Relaxed structures from a DFT study of these cases:
- N on O's site near the interface of amorphous HfO2 on amorphous InGa3Zn2O8
- N on O's site with added H near the interface of amorphous HfO2 on amorphous InGa3Zn2O8

They can include metastable forms and reference structures, such as a clean host or a free molecule. Learned potentials proposed many of the starting structures, and made any amorphous part.

A periodic cell (Ga30Hf40In10NO159Zn20, charge +1), relaxed in r2SCAN:
260
Lattice="11 0 0 0 11 0 0 0 25.96" pbc="T T T"
O 6.206 8.437 0.037
Ga 0.857 4.88 0.14
O 0.655 1.322 0.433
Ga 1.832 9.434 0.559
O 4.191 10.998 0.722
Zn 4.777 1.879 0.778
O 4.487 5.779 0.81
O 0.414 8.261 0.812
O 10.293 5.846 0.88
O 3.412 8.5 0.978
In 9.809 2.417 1.114
O 7.857 9.768 1.34
Zn 7.409 0.694 1.628
O 1.784 5.613 1.64
O 7.222 5.96 1.737
Zn 7.051 7.984 1.816
In 9.927 9.765 1.83
O 1.255 10.434 2.035
O 3.211 2.123 2.091
Zn 5.668 4.697 2.083
Ga 1.497 1.321 2.184
O 6.033 2.712 2.245
Ga 4.416 9.874 2.227
Ga 0.369 6.874 2.261
O 0.634 3.05 2.372
Zn 2.605 3.942 2.398
O 9.405 7.644 2.443
O 9.346 0.825 2.496
O 8.847 3.72 2.471
Ga 8.936 5.593 2.578
In 3.365 6.824 2.568
O 5.891 0.08 2.829
O 5.137 8.113 2.891
O 1.622 7.951 3.115
Zn 4.715 1.817 3.385
O 4.133 4.852 3.365
Zn 7.603 2.88 3.628
O 10.698 5.682 3.583
Ga 1.495 9.713 3.843
O 3.463 10.155 3.849
Ga 0.24 3.984 3.928
O 10.364 9.694 3.98
O 1.188 0.838 4.133
Ga 6.969 10.561 4.214
O 8.253 6.031 4.34
O 7.303 8.772 4.285
In 9.269 7.888 4.534
In 10.089 0.79 4.589
O 1.974 3.775 4.704
Ga 5.612 7.974 4.673
O 7.968 0.987 4.925
O 3.021 6.638 4.864
O 10.181 2.962 5.032
O 6.535 3.643 4.989
O 4.114 1.626 5.146
Ga 3.409 4.914 5.147
Ga 7.179 5.235 5.551
O 1.509 9.208 5.641
O 5.812 6.466 5.661
Ga 4.121 10.613 5.701
In 2.07 1.826 5.798
O 5.993 10.645 5.77
Ga 2.642 7.88 6.102
O 4.426 8.652 6.068
Zn 5.144 2.923 6.179
O 9.644 7.974 6.55
O 10.454 0.242 6.636
Ga 7.136 0.789 6.668
Ga 10.373 3.464 6.805
O 4.023 4.389 6.816
Zn 10.993 9.363 6.812
N 2.895 0.162 7.091
O 10.58 5.244 7.131
O 7.947 5.13 7.242
O 1.008 2.777 7.297
Zn 5.495 7.406 7.329
O 6.356 2.21 7.475
O 4.294 0.438 7.64
Ga 9.166 6.524 7.581
O 9.135 2.455 7.714
O 1.998 7.374 7.737
O 7.99 10.786 7.994
O 7.323 7.56 8.149
Ga 9.691 0.739 8.223
Zn 0.916 5.822 8.313
In 7.609 3.555 8.668
O 0.472 9.733 8.704
Ga 2.256 10.385 8.699
Ga 4.104 4.67 8.77
O 4.496 6.673 8.8
Ga 7.691 9.191 8.875
Zn 5.18 1.593 8.994
Zn 1.662 2.57 9.014
O 3.65 2.901 9.172
O 10.189 6.813 9.218
Ga 2.832 7.411 9.437
O 5.918 4.606 9.486
O 3.471 9.2 9.503
O 2.369 5.435 9.605
O 1.946 0.741 9.916
Ga 10.822 8.624 10.033
O 9.775 0.922 10.061
O 7.008 2.051 10.07
In 6.253 6.616 10.081
O 9.03 9.197 10.162
O 6.383 8.972 10.259
O 8.778 4.144 10.471
O 4.83 0.648 10.648
O 1.383 7.754 10.645
O 1.035 3.114 10.739
Ga 9.484 5.848 10.699
Ga 4.755 9.851 10.725
Ga 8.139 0.926 10.986
Zn 0.447 0.398 11.054
O 8.04 6.863 11.103
In 3.3 1.94 11.187
Ga 1.793 4.745 11.41
Zn 7.143 3.448 11.537
O 3.495 3.974 11.709
O 10.926 5.311 11.695
Ga 7.904 8.784 11.674
O 5.038 6.676 11.787
O 0.129 9.566 11.857
In 10.201 3.103 12.009
O 7.623 10.626 12.177
O 4.522 9.326 12.422
O 8.26 2.061 12.495
Ga 4.677 5.064 12.5
Ga 1.134 8.002 12.528
O 10.962 1.252 12.761
O 2.818 0.903 12.919
O 2.09 6.284 12.852
O 6.204 4.159 12.954
Zn 5.674 7.966 13.195
O 1.249 3.684 13.311
O 10.567 7.375 13.416
O 7.57 8.187 13.355
Zn 10.378 10.398 13.434
Zn 3.442 10.184 13.663
O 9.674 4.154 13.814
Hf 0.225 5.475 13.875
Hf 7.386 0.777 14.081
Hf 1.521 1.895 14.074
O 2.094 8.596 14.082
O 4.29 5.235 14.36
Zn 8.914 7.429 14.535
O 5.7 2.015 14.686
Hf 3.15 6.889 14.732
O 8.922 10.651 14.693
Hf 5.741 4.009 15.021
O 4.902 7.911 14.965
O 0.547 10.811 15.034
O 8.425 2.095 15.335
O 6.1 10.594 15.254
O 1.643 5.618 15.38
O 2.979 2.389 15.485
O 7.337 5.03 15.592
O 10.063 5.905 15.622
O 3.292 10.54 15.551
O 0.327 2.224 15.713
Hf 9.137 4.032 15.824
Hf 9.923 0.827 16.084
Hf 4.577 0.976 16.101
O 7.936 7.852 16.146
Hf 1.537 9.447 16.162
Hf 6.151 8.843 16.41
O 2.675 7.654 16.61
O 10.973 8.081 16.691
O 5.388 3.945 17.011
Hf 1.802 2.974 17.133
O 10.947 4.098 17.087
Hf 0.667 6.181 17.082
O 5.468 7.177 17.547
O 10.14 10.361 17.474
O 5.938 1.207 17.59
O 8.429 4.255 17.738
Hf 9.123 8.475 17.729
Hf 6.844 5.617 17.784
O 9.508 1.817 17.865
O 3.485 1.866 17.881
O 4.937 9.708 17.911
O 7.492 9.695 17.861
O 2.138 10.06 17.907
O 2.175 4.801 18.017
Hf 3.675 8.075 18.43
O 1.036 1.748 18.54
O 8.231 6.836 18.685
Hf 5.265 2.837 18.78
Hf 10.04 3.632 18.916
O 10.743 5.75 18.923
O 1.645 7.499 18.991
Hf 10.068 0.403 19.23
Hf 6.392 10.925 19.178
Hf 2.675 0.481 19.308
O 6.074 4.762 19.412
O 10.125 8.427 19.533
O 3.83 6.443 19.659
O 6.905 2.099 19.788
Hf 1.771 5.602 19.915
O 4.627 0.921 19.982
O 3.264 9.413 20.089
O 8.342 10.796 20.082
O 0.768 10.783 20.185
O 0.732 3.874 20.326
O 8.866 4.523 20.312
O 9.862 2.059 20.447
O 4.187 3.426 20.429
Hf 9.45 6.505 20.456
Hf 0.96 8.762 20.494
O 6.114 9.724 20.881
O 2.375 1.567 21.14
Hf 4.739 5.317 21.149
Hf 7.588 3.251 21.274
O 0.395 6.786 21.278
O 8.035 7.675 21.335
Hf 0.569 2.251 21.515
O 2.659 5.584 21.738
Hf 8.056 9.635 21.767
Hf 4.37 9.03 21.867
O 10.219 9.466 21.902
Hf 4.22 1.992 21.99
O 6.626 4.898 21.988
O 5.271 7.16 22.017
O 2.286 8.439 22.128
O 6.231 2.126 22.526
O 4.268 10.949 22.545
O 9.113 5.739 22.554
O 8.72 2.765 22.906
O 4.232 3.958 22.891
Hf 7.197 6.678 22.967
O 0.534 3.44 23.116
Hf 1.643 6.769 23.056
O 0.412 0.933 23.246
O 7.06 8.746 23.426
O 8.597 10.778 23.446
Hf 10.619 10.152 23.693
Hf 9.72 4.307 23.802
O 0.353 8.225 23.938
O 3.208 1.711 24.046
O 4.225 8.894 24.038
Hf 7.156 2.2 24.391
O 3.086 6.341 24.428
O 0.294 5.792 24.459
O 5.771 5.975 24.519
Hf 3.942 10.833 24.567
Hf 1.301 2.131 24.689
Hf 4.147 4.496 24.748
O 6.092 0.313 24.806
O 8.37 6.837 24.793
O 8.045 4.001 24.97
O 1.931 10.358 24.953
Hf 7.486 9.849 25.096
Hf 10.192 7.377 25.341
O 5.485 3.049 25.371
Hf 4.575 7.458 25.437
O 9.575 9.448 25.401
O 10.695 3.474 25.506
O 2.343 3.82 25.508
Zn 7.267 5.533 25.817
O 8.228 1.354 25.951

A periodic cell (Ga30Hf40In10NO159Zn20, net moment 1 μB), relaxed in r2SCAN:
260
Lattice="11 0 0 0 11 0 0 0 25.96" pbc="T T T"
O 6.262 8.413 0.026
Ga 0.865 4.854 0.195
O 0.632 1.339 0.382
Ga 1.812 9.38 0.566
O 4.515 5.749 0.75
O 4.282 10.992 0.667
O 0.472 8.13 0.865
O 3.436 8.461 0.932
Zn 4.785 1.892 0.98
O 10.281 5.854 0.951
In 9.754 2.439 1.098
O 7.723 9.966 1.313
Zn 7.302 0.854 1.704
O 1.831 5.538 1.678
O 7.181 5.867 1.711
Zn 7.085 7.984 1.785
In 9.816 9.809 1.822
O 1.079 10.398 1.963
Ga 1.422 1.308 2.128
O 6.237 2.625 2.142
Zn 5.707 4.576 2.075
Ga 4.498 9.779 2.1
O 3.171 2.038 2.163
Ga 0.518 6.805 2.277
O 9.026 7.789 2.349
O 0.602 3.051 2.37
O 9.361 0.857 2.477
Ga 8.9 5.634 2.525
In 3.473 6.765 2.497
O 8.93 3.743 2.558
Zn 2.626 3.844 2.696
O 5.23 8.082 2.877
O 5.792 0.057 2.963
O 1.722 7.886 3.173
O 4.234 4.881 3.378
O 3.371 10.196 3.507
Zn 7.579 2.874 3.614
O 10.601 5.825 3.564
Zn 4.1 1.041 3.694
Ga 1.533 9.693 3.762
Ga 0.138 4.079 3.871
O 10.357 9.639 3.992
O 1.189 0.793 4.079
O 8.189 6.058 4.293
Ga 6.77 10.652 4.447
In 10.099 0.796 4.518
In 9.097 7.948 4.498
O 1.871 4.224 4.574
Ga 5.498 7.886 4.717
O 7.137 8.89 4.683
O 8.032 0.974 4.929
O 3.43 6.836 4.886
O 10.22 2.977 5.027
O 6.66 3.549 5.111
O 3.729 2.12 5.178
Ga 3.449 4.991 5.169
Ga 7.237 5.193 5.554
O 1.666 9.332 5.641
O 5.894 6.419 5.705
O 5.871 0.24 5.941
In 1.941 1.416 5.964
Ga 2.763 7.975 6.132
Zn 5.112 2.928 6.173
O 4.588 8.655 6.316
O 9.741 7.918 6.47
O 10.784 0.345 6.562
Zn 0.015 9.35 6.683
Ga 7.449 1.104 6.752
Ga 10.406 3.424 6.797
O 4.081 4.524 6.857
Ga 4.731 10.363 7.06
O 1.046 2.737 7.302
O 7.919 5.196 7.292
O 10.509 5.175 7.277
N 2.952 10.996 7.269
Zn 5.642 7.192 7.415
O 6.306 2.304 7.58
O 9.074 2.325 7.574
Ga 9.104 6.63 7.629
O 2.025 7.419 7.721
O 8.287 10.759 7.791
Ga 9.906 0.625 8.21
O 7.388 7.646 8.226
Zn 0.912 5.871 8.278
O 5.746 10.385 8.583
In 7.673 3.598 8.682
O 0.345 9.81 8.671
Ga 4.183 4.643 8.789
O 4.53 6.646 8.893
Ga 7.415 9.418 8.853
Ga 2.155 10.321 8.858
Zn 1.729 2.647 9.02
O 3.744 2.834 9.133
Zn 5.465 1.487 9.171
O 10.179 6.897 9.222
Ga 2.83 7.379 9.462
O 5.987 4.606 9.597
O 2.353 5.448 9.6
O 3.413 9.169 9.601
O 1.932 0.764 9.947
O 9.898 1.007 10.044
Ga 10.689 8.682 10.025
O 7.162 2.029 10.088
O 8.915 9.333 10.137
In 6.305 6.633 10.192
O 8.846 4.153 10.448
O 6.396 8.83 10.481
O 1.307 7.815 10.607
Ga 9.538 5.865 10.687
Ga 4.824 9.866 10.684
O 4.823 0.688 10.78
O 1.121 3.129 10.766
Ga 8.295 0.913 11.016
Zn 0.483 0.44 11.14
In 3.297 1.986 11.193
O 8.128 6.854 11.188
Ga 1.832 4.795 11.42
Zn 7.196 3.454 11.545
O 3.537 4.019 11.675
O 10.96 5.311 11.693
Ga 7.925 8.801 11.692
O 5.062 6.682 11.873
O 0.072 9.604 11.86
In 10.25 3.137 12.019
O 7.67 10.673 12.22
O 4.498 9.361 12.405
O 8.333 2.094 12.502
Ga 4.719 5.058 12.529
Ga 1.124 8.039 12.496
O 10.967 1.288 12.818
O 2.099 6.32 12.824
O 2.793 0.936 12.919
O 6.229 4.126 12.976
Zn 5.677 8.05 13.202
O 1.283 3.722 13.331
O 10.574 7.402 13.405
O 7.58 8.237 13.388
Zn 10.362 10.409 13.47
Zn 3.439 10.224 13.641
O 9.702 4.189 13.818
Hf 0.239 5.517 13.876
Hf 7.4 0.802 14.089
Hf 1.547 1.939 14.1
O 2.09 8.617 14.066
O 4.289 5.239 14.377
Zn 8.912 7.45 14.54
O 5.713 2.024 14.707
Hf 3.168 6.924 14.713
O 8.914 10.675 14.735
Hf 5.738 4.018 15.044
O 4.908 7.939 14.981
O 0.529 10.807 15.054
O 8.449 2.134 15.34
O 6.113 10.613 15.271
O 1.653 5.667 15.37
O 3.014 2.431 15.5
O 3.293 10.572 15.536
O 7.33 5.061 15.594
O 10.066 5.95 15.62
O 0.373 2.214 15.751
Hf 9.133 4.08 15.817
Hf 9.93 0.853 16.105
Hf 4.593 0.986 16.117
O 7.944 7.88 16.165
Hf 1.555 9.465 16.158
Hf 6.159 8.863 16.428
O 2.689 7.673 16.607
O 10.984 8.113 16.707
O 5.401 3.95 17.03
O 10.954 4.127 17.07
Hf 0.68 6.212 17.085
Hf 1.818 2.995 17.151
O 10.117 10.387 17.498
O 5.944 1.212 17.61
O 5.471 7.19 17.559
O 8.435 4.278 17.73
Hf 9.129 8.497 17.746
Hf 6.846 5.633 17.803
O 9.511 1.841 17.882
O 3.49 1.88 17.893
O 4.933 9.72 17.921
O 7.487 9.704 17.899
O 2.143 10.096 17.901
O 2.182 4.829 18.018
Hf 3.678 8.087 18.437
O 1.037 1.781 18.558
O 8.233 6.852 18.691
Hf 5.272 2.847 18.8
Hf 10.049 3.655 18.909
O 10.748 5.773 18.916
O 1.65 7.52 18.993
Hf 6.404 10.944 19.215
Hf 10.068 0.424 19.25
Hf 2.673 0.503 19.32
O 6.075 4.774 19.422
O 10.131 8.446 19.549
O 3.833 6.462 19.677
O 6.914 2.103 19.794
Hf 1.778 5.627 19.926
O 4.627 0.937 19.991
O 3.254 9.427 20.097
O 8.357 10.813 20.118
O 0.769 10.797 20.187
O 0.729 3.903 20.326
O 8.859 4.537 20.286
O 4.185 3.447 20.435
O 9.855 2.087 20.459
Hf 9.458 6.513 20.455
Hf 0.964 8.778 20.518
O 6.132 9.751 20.925
O 2.364 1.606 21.134
Hf 4.741 5.331 21.179
Hf 7.604 3.263 21.283
O 0.404 6.797 21.279
O 8.047 7.695 21.326
Hf 0.557 2.286 21.527
O 2.657 5.595 21.751
Hf 8.091 9.64 21.807
Hf 4.368 9.051 21.87
O 10.26 9.47 21.937
Hf 4.21 2.015 22.001
O 6.638 4.912 21.986
O 5.287 7.186 22.019
O 2.281 8.445 22.153
O 6.226 2.146 22.507
O 9.133 5.74 22.505
O 4.235 10.969 22.528
O 8.708 2.805 22.926
O 4.241 3.978 22.906
Hf 7.227 6.691 22.959
O 0.487 3.475 23.123
Hf 1.631 6.769 23.081
O 0.428 0.938 23.234
O 7.156 8.732 23.479
O 8.659 10.771 23.487
Hf 10.655 10.157 23.741
Hf 9.675 4.363 23.849
O 3.174 1.722 24.023
O 0.341 8.215 23.981
O 4.265 8.926 24.025
Hf 7.11 2.216 24.405
O 3.095 6.362 24.418
O 0.305 5.796 24.513
O 5.785 5.975 24.475
Hf 3.929 10.866 24.564
O 6.079 0.326 24.706
Hf 1.276 2.179 24.667
Hf 4.141 4.488 24.789
O 8.438 6.68 24.764
O 8.025 3.972 25.018
O 1.927 10.31 24.964
Hf 7.494 9.952 25.143
O 5.431 3.016 25.406
Hf 10.188 7.366 25.397
Hf 4.619 7.461 25.376
O 10.672 3.504 25.524
O 2.328 3.829 25.48
O 9.599 9.433 25.492
Zn 7.21 5.511 25.809
O 8.22 1.323 25.893

A periodic cell (Ga30Hf40In10NO159Zn20, net moment 1 μB), relaxed in r2SCAN:
260
Lattice="11 0 0 0 11 0 0 0 25.96" pbc="T T T"
O 6.274 8.395 0.009
Ga 0.881 4.827 0.165
O 0.676 1.345 0.408
Ga 1.82 9.387 0.559
O 4.295 0.029 0.682
O 4.541 5.741 0.731
O 10.302 5.844 0.933
O 0.42 8.184 0.862
O 3.465 8.488 0.865
Zn 4.821 1.91 1.047
In 9.787 2.424 1.091
O 7.727 9.972 1.289
O 1.861 5.541 1.614
Zn 7.327 0.849 1.694
O 7.189 5.811 1.706
Zn 7.071 7.995 1.789
In 9.81 9.799 1.783
O 1.143 10.404 1.98
Ga 1.474 1.322 2.14
O 6.332 2.66 2.135
Zn 5.708 4.578 2.112
Ga 4.533 9.796 2.089
Ga 0.555 6.798 2.22
O 3.231 2.069 2.272
O 0.684 3.118 2.325
O 8.982 7.744 2.318
In 3.52 6.799 2.41
O 9.379 0.88 2.469
Ga 8.898 5.707 2.512
O 9.102 3.776 2.698
Zn 2.626 3.917 2.687
O 5.258 8.089 2.832
O 5.812 0.074 2.98
O 1.804 7.864 3.027
O 4.222 4.98 3.4
O 3.411 10.137 3.528
Zn 7.641 2.806 3.632
O 10.646 5.896 3.559
Ga 10.924 4.084 3.719
Ga 1.585 9.617 3.71
Zn 4.09 0.961 3.795
O 10.291 9.627 3.882
O 1.203 0.904 4.039
O 8.238 6.029 4.314
Ga 6.822 10.632 4.447
In 10.141 0.701 4.54
In 9.114 7.941 4.495
O 1.931 4.231 4.623
O 7.154 8.857 4.601
Ga 5.466 7.86 4.701
O 8.07 1.004 4.899
O 3.443 7.068 4.966
O 10.441 2.937 5.079
O 6.668 3.518 5.093
Ga 3.496 5.246 5.203
O 3.786 1.85 5.416
In 1.812 2.284 5.532
Ga 7.241 5.166 5.536
O 1.424 9.13 5.465
O 5.837 6.318 5.638
O 5.957 0.248 5.946
Zn 5.1 2.98 6.183
Ga 2.841 8.326 6.296
O 4.852 8.648 6.327
O 9.673 7.937 6.485
O 10.673 0.293 6.569
Zn 10.987 9.347 6.708
Ga 7.487 1.155 6.752
O 4.006 4.522 6.846
Ga 10.335 3.462 6.86
Ga 4.844 10.373 7.064
O 0.977 2.759 7.346
O 7.889 5.195 7.288
O 10.477 5.215 7.277
N 3.005 10.19 7.265
Zn 5.677 7.136 7.377
O 6.291 2.322 7.582
O 9.028 2.335 7.567
Ga 9.063 6.647 7.643
O 2.044 7.454 7.757
O 8.242 10.781 7.832
Ga 9.898 0.575 8.23
Zn 0.909 5.941 8.23
O 7.374 7.638 8.255
In 7.632 3.61 8.701
O 0.289 9.824 8.704
O 5.741 10.419 8.653
Ga 4.156 4.663 8.805
O 4.533 6.649 8.877
Ga 7.398 9.422 8.879
Ga 2.129 10.27 8.897
Zn 1.758 2.618 9.008
O 3.747 2.845 9.132
Zn 5.451 1.501 9.183
O 10.152 6.903 9.229
Ga 2.831 7.38 9.485
O 5.964 4.615 9.622
O 2.349 5.45 9.596
O 3.379 9.163 9.761
O 1.93 0.759 9.911
O 9.887 1.025 10.05
Ga 10.661 8.672 10.043
O 7.149 2.036 10.1
In 6.284 6.647 10.2
O 8.896 9.336 10.16
O 8.838 4.152 10.446
O 6.386 8.827 10.505
O 1.266 7.787 10.618
Ga 9.526 5.865 10.691
Ga 4.836 9.897 10.727
O 4.821 0.723 10.816
O 1.135 3.109 10.767
Ga 8.283 0.914 11.018
Zn 0.483 0.446 11.129
In 3.277 1.995 11.201
O 8.112 6.846 11.205
Ga 1.823 4.794 11.402
Zn 7.185 3.453 11.553
O 3.529 4.025 11.679
O 10.953 5.293 11.688
Ga 7.913 8.795 11.709
O 5.035 6.698 11.885
O 0.07 9.611 11.865
In 10.241 3.132 12.007
O 7.662 10.673 12.227
O 8.318 2.093 12.509
Ga 4.708 5.065 12.53
Ga 1.111 8.035 12.498
O 4.578 9.421 12.467
O 10.948 1.286 12.811
O 2.091 6.313 12.826
O 2.754 0.916 12.908
O 6.226 4.145 12.978
Zn 5.683 8.042 13.223
O 1.275 3.711 13.335
O 10.569 7.39 13.404
O 7.585 8.235 13.41
Zn 10.345 10.413 13.462
Zn 3.424 10.225 13.647
O 9.695 4.181 13.817
Hf 0.238 5.504 13.87
Hf 7.386 0.796 14.083
Hf 1.525 1.927 14.097
O 2.088 8.615 14.061
O 4.282 5.23 14.383
Zn 8.913 7.43 14.546
O 5.698 2.021 14.698
Hf 3.161 6.915 14.708
O 8.901 10.67 14.734
Hf 5.739 4.015 15.037
O 4.903 7.923 14.995
O 0.519 10.805 15.051
O 8.434 2.128 15.342
O 6.104 10.611 15.278
O 1.65 5.658 15.37
O 2.995 2.413 15.498
O 3.281 10.566 15.546
O 7.332 5.055 15.596
O 10.067 5.939 15.621
O 0.35 2.213 15.749
Hf 9.135 4.067 15.814
Hf 9.916 0.845 16.101
Hf 4.586 0.979 16.112
O 7.936 7.858 16.173
Hf 1.546 9.461 16.154
Hf 6.157 8.857 16.423
O 2.679 7.666 16.604
O 10.977 8.104 16.702
O 5.397 3.949 17.023
Hf 1.811 2.985 17.146
O 10.954 4.12 17.072
Hf 0.679 6.206 17.08
O 10.117 10.38 17.494
O 5.942 1.213 17.603
O 5.47 7.189 17.567
O 8.436 4.272 17.73
Hf 9.127 8.49 17.741
Hf 6.85 5.632 17.791
O 9.505 1.833 17.881
O 3.486 1.874 17.892
O 4.929 9.72 17.916
O 7.487 9.702 17.889
O 2.131 10.082 17.904
O 2.183 4.817 18.015
Hf 3.677 8.08 18.428
O 1.032 1.769 18.558
O 8.238 6.844 18.69
Hf 5.271 2.847 18.789
Hf 10.047 3.647 18.905
O 10.752 5.763 18.915
O 1.651 7.509 18.988
Hf 10.071 0.418 19.243
Hf 6.403 10.942 19.199
Hf 2.674 0.493 19.314
O 6.073 4.773 19.412
O 10.135 8.437 19.541
O 3.831 6.456 19.672
O 6.912 2.099 19.787
Hf 1.782 5.615 19.918
O 4.629 0.929 19.986
O 3.255 9.422 20.091
O 8.357 10.807 20.107
O 0.769 10.792 20.193
O 0.732 3.892 20.325
O 8.864 4.53 20.288
O 4.185 3.441 20.426
Hf 9.464 6.505 20.448
O 9.853 2.079 20.456
Hf 0.968 8.77 20.506
O 6.132 9.738 20.904
O 2.372 1.592 21.13
Hf 4.747 5.323 21.165
Hf 7.61 3.248 21.276
O 0.409 6.789 21.274
O 8.046 7.681 21.314
Hf 0.564 2.27 21.514
O 2.662 5.582 21.745
Hf 8.084 9.627 21.785
Hf 4.373 9.048 21.857
O 10.255 9.447 21.923
Hf 4.221 2.005 21.987
O 6.645 4.902 21.972
O 5.285 7.177 22.013
O 2.286 8.437 22.144
O 6.235 2.139 22.508
O 9.14 5.735 22.51
O 4.255 10.964 22.526
O 8.717 2.787 22.918
O 4.255 3.966 22.898
Hf 7.23 6.677 22.946
O 0.506 3.45 23.118
Hf 1.64 6.76 23.067
O 0.425 0.921 23.227
O 7.134 8.724 23.453
O 8.652 10.757 23.462
Hf 10.646 10.142 23.716
Hf 9.69 4.338 23.828
O 3.19 1.712 24.008
O 0.356 8.21 23.979
O 4.267 8.929 24.009
Hf 7.116 2.217 24.407
O 3.1 6.346 24.41
O 0.308 5.782 24.497
O 5.792 5.958 24.452
Hf 3.95 10.869 24.566
O 6.095 0.322 24.711
Hf 1.296 2.143 24.658
Hf 4.153 4.471 24.778
O 8.425 6.71 24.763
O 8.036 3.982 24.998
O 1.941 10.335 24.965
Hf 7.494 9.925 25.116
Hf 4.632 7.458 25.332
O 5.439 3.006 25.421
Hf 10.188 7.353 25.377
O 10.678 3.481 25.511
O 2.341 3.8 25.461
O 9.589 9.43 25.462
Zn 7.208 5.513 25.796
O 8.248 1.349 25.89
